Relaxed structures from a DFT study of Zn on Ga's site at the As core of the 30° Shockley partial in GaAs (F-43m)

They can include metastable forms and reference structures, such as a clean host or a free molecule. Learned potentials proposed many of the starting structures, and made any amorphous part.

The defect in the dipole's cell (As288Ga287Zn, charge -1), relaxed in r2SCAN:
576
Lattice="21.4436 -19.6645 0.9696 20.3312 19.6645 -0.8532 0 0 16.0337" pbc="T T T"
As 12.493 9.407 -0.359
Ga 28.723 10.231 -0.286
As 17.194 6.133 -0.184
As 24.151 6.123 -0.152
Ga 19.514 6.942 -0.152
Ga 26.457 6.939 -0.206
As 19.488 9.394 -0.164
As 26.427 9.39 -0.209
Ga 14.827 10.215 -0.233
Ga 21.805 10.208 -0.158
As 14.855 12.676 -0.205
As 21.912 2.852 -0.072
Ga 17.256 3.682 -0.119
Ga 24.216 3.672 -0.098
As 21.805 12.66 -0.122
Ga 17.187 13.488 -0.131
Ga 24.115 13.48 -0.149
As 24.139 15.927 -0.076
Ga 15.218 0.414 0.044
Ga 22.023 0.4 0.045
As 17.252 15.944 -0.046
Ga 19.585 16.778 -0.018
As 12.982 -0.457 0.127
Ga 26.859 -2.857 0.237
Ga 12.982 -2.916 0.279
As 29.293 -6.935 0.402
As 31.642 -3.584 0.395
Ga 10.73 -6.302 0.463
Ga 31.622 -6.066 0.495
As 10.757 -3.899 0.469
As 8.392 -7.003 0.598
Ga 6.096 -2.879 0.71
Ga 33.999 -2.806 0.861
As 6.161 -0.44 0.88
Ga 3.935 0.417 0.957
As 41.226 -0.424 1.102
Ga 38.938 0.41 1.162
As 4.241 2.869 1.214
As 34.162 -0.364 1.279
Ga 6.613 3.671 1.32
As 6.64 6.139 1.376
Ga 34.49 3.747 1.506
As 34.528 6.189 1.535
Ga 8.981 6.93 1.562
Ga 11.327 10.257 1.618
As 9.562 -0.592 1.735
As 11.421 2.799 1.692
As 32.19 2.996 1.674
As 13.687 6.13 1.722
Ga 29.909 6.999 1.671
As 29.892 9.437 1.693
Ga 13.727 3.67 1.796
Ga 27.679 3.68 1.849
As 27.622 6.136 1.79
Ga 16.013 6.945 1.805
As 16 9.402 1.785
As 22.963 9.391 1.842
Ga 18.325 10.214 1.838
Ga 25.273 10.21 1.804
As 25.268 12.659 1.835
As 18.431 2.858 1.91
As 25.381 2.857 1.91
Ga 20.742 3.672 1.92
As 20.679 6.124 1.861
Ga 22.992 6.939 1.853
As 18.34 12.67 1.875
Ga 20.661 13.49 1.893
As 23.217 -0.419 2.047
As 30.041 -0.407 1.954
Ga 25.518 0.404 2.009
As 20.714 15.944 1.978
Ga 23.033 16.78 1.959
As 16.275 -0.414 2.111
Ga 11.748 0.366 2.052
Ga 18.572 0.408 2.068
As 18.734 -16.79 2.21
Ga 21.049 -15.962 2.18
As 21.042 -3.686 2.189
Ga 16.404 -2.867 2.214
Ga 23.354 -2.87 2.192
As 21.111 -13.505 2.254
Ga 16.501 -12.67 2.312
Ga 23.434 -12.69 2.268
As 16.504 -10.22 2.334
As 23.452 -10.231 2.292
Ga 18.813 -9.406 2.291
Ga 25.777 -9.415 2.336
As 18.789 -6.953 2.273
As 25.767 -6.956 2.308
Ga 14.153 -6.154 2.349
Ga 21.101 -6.139 2.257
As 14.113 -3.702 2.302
As 28.051 -3.677 2.285
Ga 30.372 -2.82 2.321
Ga 28.092 -6.134 2.379
Ga 9.557 -2.965 2.384
Ga 32.169 0.655 2.376
As 30.45 -10.255 2.485
Ga 11.877 -9.437 2.465
As 11.86 -6.996 2.492
As 32.793 -6.931 2.535
Ga 7.236 -6.171 2.614
As 7.25 -3.734 2.669
Ga 35.135 -6.148 2.757
As 35.191 -3.69 2.843
Zn 7.5 0.422 2.756
Ga 37.548 -2.889 2.938
As 2.846 -0.422 2.977
Ga 0.564 0.415 3.036
As 37.79 -0.436 3.147
Ga 35.508 0.367 3.244
As 7.808 2.807 3.301
As 35.618 2.856 3.46
Ga 10.135 3.599 3.6
As 10.172 6.084 3.596
Ga 33.38 6.99 3.56
As 12.497 9.413 3.65
Ga 31.084 3.848 3.689
As 31.051 6.263 3.679
Ga 12.492 6.939 3.699
Ga 28.737 10.231 3.717
As 14.921 2.855 3.844
As 28.841 2.862 3.841
As 17.188 6.125 3.826
Ga 26.465 6.951 3.799
As 19.489 9.394 3.844
As 26.433 9.402 3.797
Ga 14.827 10.225 3.777
As 14.848 12.687 3.806
As 21.916 2.854 3.933
Ga 17.246 3.67 3.893
Ga 24.218 3.672 3.908
As 24.159 6.126 3.854
Ga 19.509 6.939 3.858
Ga 21.807 10.212 3.85
As 21.818 12.668 3.885
Ga 17.18 13.491 3.882
Ga 24.132 13.494 3.856
As 24.186 15.947 3.931
Ga 22.059 0.403 4.042
Ga 28.912 0.382 3.979
As 17.236 15.946 3.975
Ga 19.566 16.776 3.995
As 19.765 -0.417 4.062
As 26.626 -0.421 4.057
Ga 15.046 0.41 4.083
As 22.192 -16.786 4.176
Ga 17.581 -15.965 4.232
Ga 24.529 -15.967 4.189
As 17.576 -3.69 4.214
As 24.53 -3.691 4.22
Ga 19.876 -2.869 4.184
As 12.726 -0.434 4.187
As 17.643 -13.506 4.299
As 24.591 -13.505 4.273
Ga 19.955 -12.686 4.266
Ga 26.924 -12.687 4.338
As 19.968 -10.228 4.292
Ga 15.35 -9.411 4.35
Ga 22.285 -9.413 4.292
As 15.327 -6.963 4.337
As 22.266 -6.957 4.271
Ga 17.63 -6.141 4.278
Ga 24.586 -6.145 4.296
Ga 12.932 -2.881 4.296
Ga 26.847 -2.865 4.253
As 13.051 -10.24 4.436
As 26.951 -10.222 4.355
As 29.298 -6.931 4.41
As 31.659 -3.581 4.4
Ga 29.285 -9.405 4.462
Ga 10.667 -6.129 4.481
Ga 31.629 -6.064 4.501
As 10.627 -3.653 4.483
As 8.383 -6.988 4.599
Ga 6.167 -2.862 4.731
As 6.414 -0.419 4.808
Ga 34.04 -2.843 4.854
Ga 32.256 0.65 4.859
Ga 4.113 0.402 4.953
As 41.156 -0.424 5.129
Ga 38.87 0.414 5.203
As 4.263 2.87 5.21
As 34.379 -0.43 5.275
Ga 6.618 3.689 5.253
As 6.646 6.149 5.38
Ga 34.512 3.752 5.484
As 34.537 6.193 5.543
As 32.229 2.975 5.637
Ga 8.987 6.933 5.558
Ga 11.327 10.259 5.626
As 11.376 2.791 5.705
As 13.675 6.114 5.734
Ga 29.903 7.008 5.709
As 29.89 9.444 5.712
Ga 13.71 3.647 5.813
Ga 27.67 3.685 5.827
As 27.617 6.14 5.798
Ga 16.005 6.935 5.814
As 15.997 9.395 5.79
As 22.961 9.388 5.85
Ga 18.324 10.209 5.845
Ga 25.27 10.201 5.813
As 25.259 12.649 5.848
As 30.242 -0.35 5.948
As 18.435 2.857 5.915
As 25.374 2.856 5.919
Ga 20.746 3.671 5.926
As 20.681 6.124 5.868
Ga 22.993 6.936 5.857
As 18.343 12.665 5.879
Ga 20.664 13.488 5.896
Ga 23.036 16.784 5.949
Ga 18.589 0.407 6.039
Ga 25.481 0.403 6.047
As 20.718 15.943 5.976
As 16.299 -0.421 6.055
As 23.191 -0.422 6.074
As 18.719 -16.787 6.222
Ga 21.039 -15.96 6.189
As 21.039 -3.687 6.204
Ga 16.407 -2.872 6.206
Ga 23.349 -2.872 6.204
As 21.106 -13.503 6.263
Ga 16.507 -12.667 6.318
Ga 23.429 -12.682 6.274
As 16.506 -10.218 6.346
As 23.453 -10.224 6.3
Ga 18.814 -9.406 6.302
Ga 25.779 -9.407 6.346
As 18.788 -6.953 6.286
As 25.775 -6.947 6.316
Ga 14.159 -6.16 6.342
Ga 21.099 -6.14 6.269
As 14.117 -3.709 6.279
As 28.074 -3.657 6.289
Ga 30.4 -2.783 6.319
Ga 11.611 0.388 6.261
Ga 11.877 -9.44 6.438
As 11.863 -7 6.429
Ga 28.104 -6.12 6.386
As 30.452 -10.254 6.493
As 32.79 -6.929 6.547
Ga 7.23 -6.207 6.631
Ga 9.521 -3.001 6.615
As 7.224 -3.772 6.711
Ga 35.13 -6.145 6.777
As 35.175 -3.686 6.879
As 2.863 -0.415 6.919
Ga 7.314 0.418 6.936
Ga 37.527 -2.877 6.959
Ga 0.58 0.419 6.998
As 37.707 -0.417 7.202
As 9.5 -0.608 7.251
Ga 35.412 0.444 7.334
As 7.75 2.844 7.295
As 35.601 2.902 7.481
Ga 10.136 3.594 7.628
As 10.152 6.079 7.606
Ga 33.373 6.995 7.566
Ga 31.086 3.729 7.674
As 31.071 6.181 7.676
Ga 12.483 6.931 7.707
As 12.492 9.407 7.657
Ga 28.724 10.226 7.729
As 14.944 2.852 7.849
As 28.813 2.886 7.839
As 17.194 6.133 7.833
Ga 26.457 6.938 7.811
As 26.427 9.388 7.807
Ga 14.827 10.215 7.784
As 14.854 12.676 7.812
Ga 28.999 0.441 7.912
As 21.911 2.852 7.944
Ga 17.255 3.681 7.897
Ga 24.216 3.671 7.918
As 24.151 6.123 7.864
Ga 19.514 6.942 7.865
As 19.489 9.395 7.853
Ga 21.805 10.209 7.859
As 21.807 12.663 7.895
Ga 17.187 13.488 7.885
Ga 24.118 13.481 7.866
As 24.139 15.933 7.941
As 26.699 -0.409 8.033
As 17.251 15.944 7.972
Ga 19.583 16.778 7.998
As 12.961 -0.456 8.148
As 19.722 -0.416 8.079
Ga 15.207 0.412 8.065
Ga 22.023 0.399 8.061
As 22.197 -16.784 8.176
Ga 17.582 -15.96 8.248
Ga 24.532 -15.96 8.18
As 17.56 -3.686 8.224
As 24.54 -3.684 8.226
Ga 19.864 -2.867 8.193
As 17.642 -13.502 8.31
As 24.591 -13.502 8.274
Ga 19.954 -12.685 8.276
Ga 26.924 -12.69 8.342
As 19.971 -10.228 8.301
Ga 22.288 -9.411 8.301
As 15.313 -6.96 8.348
As 22.273 -6.955 8.279
Ga 17.619 -6.14 8.288
Ga 24.592 -6.139 8.304
Ga 12.984 -2.916 8.298
Ga 26.86 -2.857 8.254
As 13.029 -10.221 8.443
As 26.951 -10.225 8.364
Ga 15.339 -9.412 8.358
As 29.293 -6.934 8.42
As 31.642 -3.583 8.412
Ga 29.284 -9.409 8.47
Ga 10.73 -6.302 8.481
Ga 31.622 -6.065 8.513
As 10.755 -3.894 8.484
As 8.393 -7.008 8.61
Ga 6.104 -2.899 8.736
Ga 33.999 -2.806 8.878
As 6.139 -0.428 8.89
Ga 3.9 0.437 8.987
As 41.22 -0.423 9.12
Ga 38.933 0.411 9.18
As 4.221 2.882 9.226
As 34.16 -0.364 9.295
Ga 6.587 3.68 9.29
As 6.636 6.142 9.393
Ga 34.49 3.747 9.522
As 34.528 6.189 9.551
Ga 8.981 6.926 9.575
Ga 11.326 10.253 9.635
As 11.423 2.807 9.699
As 32.19 2.996 9.691
As 13.686 6.129 9.738
Ga 29.91 6.996 9.687
As 29.893 9.434 9.709
As 9.578 -0.622 9.777
Ga 13.737 3.671 9.813
As 27.622 6.135 9.806
Ga 16.013 6.944 9.822
As 15.999 9.402 9.802
Ga 25.272 10.204 9.82
As 18.431 2.857 9.926
As 25.381 2.856 9.926
Ga 20.742 3.671 9.936
Ga 27.679 3.679 9.866
As 20.679 6.124 9.878
Ga 22.991 6.937 9.869
As 22.962 9.39 9.859
Ga 18.325 10.213 9.855
As 18.34 12.669 9.892
As 25.264 12.653 9.851
Ga 20.661 13.488 9.91
As 30.041 -0.407 9.971
Ga 25.518 0.404 10.025
As 20.71 15.943 9.995
Ga 23.029 16.775 9.976
As 16.275 -0.416 10.125
As 23.218 -0.419 10.063
Ga 11.762 0.392 10.086
Ga 18.572 0.408 10.083
As 18.732 -16.789 10.227
Ga 21.047 -15.96 10.195
As 21.043 -3.686 10.206
Ga 16.407 -2.869 10.229
Ga 23.354 -2.87 10.208
As 21.109 -13.504 10.271
Ga 16.501 -12.671 10.329
Ga 23.431 -12.688 10.283
As 16.504 -10.221 10.35
As 23.451 -10.229 10.31
Ga 18.813 -9.407 10.307
As 18.79 -6.954 10.289
As 25.766 -6.955 10.326
Ga 21.102 -6.139 10.274
As 14.116 -3.705 10.317
As 28.05 -3.677 10.302
Ga 30.371 -2.82 10.338
Ga 25.775 -9.413 10.355
Ga 14.157 -6.158 10.364
Ga 28.092 -6.134 10.397
Ga 9.557 -3.01 10.418
Ga 32.168 0.655 10.393
As 30.448 -10.259 10.503
Ga 11.878 -9.441 10.48
As 11.863 -7 10.506
As 32.791 -6.934 10.553
Ga 7.237 -6.2 10.63
As 7.252 -3.759 10.685
Ga 35.133 -6.15 10.774
Ga 7.489 0.41 10.772
As 35.188 -3.692 10.86
Ga 37.545 -2.89 10.955
As 2.83 -0.426 10.998
Ga 0.548 0.418 11.057
As 37.785 -0.436 11.164
Ga 35.504 0.367 11.261
As 7.795 2.825 11.289
As 35.617 2.856 11.477
Ga 10.169 3.58 11.631
As 10.162 6.069 11.614
Ga 33.381 6.989 11.576
Ga 31.084 3.848 11.706
As 31.051 6.262 11.696
Ga 12.489 6.928 11.717
As 12.492 9.405 11.667
Ga 28.739 10.224 11.734
As 17.188 6.125 11.843
Ga 26.465 6.949 11.816
As 26.433 9.399 11.814
Ga 14.824 10.22 11.794
As 14.845 12.683 11.823
As 14.925 2.853 11.861
As 21.916 2.854 11.95
As 28.84 2.862 11.858
Ga 17.249 3.67 11.91
Ga 24.218 3.672 11.925
As 24.159 6.125 11.871
Ga 19.51 6.939 11.875
As 19.489 9.394 11.861
Ga 21.807 10.211 11.868
As 21.818 12.667 11.902
Ga 17.178 13.488 11.899
Ga 24.133 13.489 11.875
As 24.183 15.945 11.948
Ga 28.912 0.381 11.996
As 17.232 15.944 11.991
Ga 19.562 16.774 12.013
As 19.767 -0.418 12.077
As 26.626 -0.42 12.074
Ga 15.054 0.408 12.099
Ga 22.06 0.403 12.057
As 22.187 -16.785 12.194
Ga 17.58 -15.965 12.249
Ga 24.52 -15.959 12.21
As 17.578 -3.691 12.23
As 24.529 -3.69 12.237
Ga 19.878 -2.869 12.2
As 12.734 -0.438 12.208
As 17.641 -13.506 12.316
As 24.587 -13.502 12.292
Ga 19.953 -12.686 12.284
As 19.967 -10.228 12.31
Ga 22.284 -9.413 12.31
As 22.266 -6.957 12.289
Ga 17.632 -6.143 12.294
Ga 24.585 -6.144 12.314
Ga 12.939 -2.886 12.31
Ga 26.847 -2.865 12.271
Ga 26.921 -12.691 12.358
As 26.951 -10.226 12.373
Ga 15.351 -9.413 12.366
As 15.329 -6.965 12.353
As 29.297 -6.934 12.427
As 31.658 -3.583 12.417
As 13.051 -10.242 12.452
Ga 29.285 -9.409 12.48
Ga 10.673 -6.143 12.498
Ga 31.628 -6.066 12.518
As 10.638 -3.667 12.509
As 8.386 -6.996 12.618
Ga 6.175 -2.903 12.741
As 6.419 -0.442 12.838
Ga 34.039 -2.845 12.871
Ga 32.254 0.65 12.877
Ga 4.093 0.407 12.962
As 41.146 -0.425 13.147
Ga 38.862 0.414 13.22
As 4.254 2.867 13.228
As 34.377 -0.431 13.292
Ga 6.607 3.665 13.302
As 6.648 6.132 13.392
Ga 34.511 3.753 13.502
As 34.536 6.193 13.561
Ga 8.987 6.924 13.582
Ga 11.326 10.255 13.643
As 11.384 2.782 13.735
As 32.228 2.975 13.655
Ga 29.903 7.007 13.727
As 29.89 9.443 13.731
Ga 13.718 3.647 13.832
Ga 27.67 3.685 13.845
As 13.675 6.112 13.752
As 27.617 6.14 13.815
Ga 16.005 6.935 13.831
As 15.996 9.394 13.808
Ga 25.27 10.2 13.83
As 18.437 2.857 13.932
As 25.374 2.857 13.936
Ga 20.747 3.671 13.943
As 20.681 6.123 13.885
Ga 22.993 6.936 13.874
As 22.961 9.387 13.867
Ga 18.323 10.208 13.862
As 25.259 12.647 13.867
As 18.342 12.664 13.896
Ga 20.663 13.487 13.914
As 30.241 -0.35 13.965
As 20.717 15.941 13.991
Ga 23.035 16.781 13.971
As 16.307 -0.421 14.07
As 23.191 -0.422 14.091
Ga 18.595 0.408 14.054
Ga 25.48 0.403 14.064
As 18.718 -16.787 14.24
Ga 21.038 -15.959 14.21
As 21.039 -3.687 14.221
Ga 16.409 -2.874 14.222
Ga 23.349 -2.872 14.221
As 21.105 -13.502 14.281
Ga 16.506 -12.667 14.336
Ga 23.427 -12.682 14.296
As 23.452 -10.224 14.318
Ga 18.814 -9.406 14.32
As 18.787 -6.953 14.304
As 25.775 -6.948 14.333
Ga 21.099 -6.14 14.287
As 14.12 -3.711 14.296
As 28.074 -3.658 14.306
Ga 30.4 -2.783 14.336
Ga 11.621 0.375 14.281
As 16.505 -10.218 14.364
Ga 25.779 -9.408 14.365
As 11.866 -7.006 14.448
Ga 14.161 -6.162 14.358
Ga 28.103 -6.12 14.402
As 30.45 -10.261 14.51
Ga 11.878 -9.444 14.455
As 32.788 -6.932 14.564
Ga 7.232 -6.211 14.648
Ga 9.527 -3.008 14.634
As 7.228 -3.778 14.732
Ga 35.129 -6.147 14.794
As 35.174 -3.688 14.896
As 2.862 -0.419 14.932
Ga 37.526 -2.878 14.976
Ga 0.58 0.418 15.008
Ga 7.338 0.411 14.984
As 37.705 -0.418 15.221
As 9.523 -0.62 15.258
As 7.757 2.838 15.33
Ga 35.411 0.444 15.352
As 35.601 2.902 15.498
As 10.153 6.076 15.627
Ga 33.373 6.995 15.584
Ga 10.145 3.589 15.66
Ga 31.086 3.73 15.692
As 31.07 6.182 15.694
Ga 12.483 6.931 15.727
Ga 28.998 0.442 15.929
As 14.946 2.853 15.869
As 28.813 2.886 15.856
As 26.698 -0.408 16.05
As 19.722 -0.415 16.097
As 22.2 -16.786 16.194
Ga 24.537 -15.967 16.218
As 17.559 -3.685 16.243
As 24.54 -3.684 16.243
Ga 19.863 -2.867 16.21
Ga 17.582 -15.96 16.266
As 17.641 -13.502 16.328
As 24.593 -13.507 16.292
Ga 19.954 -12.685 16.295
As 19.971 -10.227 16.319
Ga 22.288 -9.411 16.319
As 22.272 -6.955 16.297
Ga 17.618 -6.139 16.305
Ga 24.592 -6.139 16.32
Ga 26.928 -12.699 16.363
As 26.952 -10.231 16.378
Ga 15.338 -9.41 16.376
As 15.312 -6.959 16.366
As 13.029 -10.22 16.462
Ga 29.284 -9.41 16.487
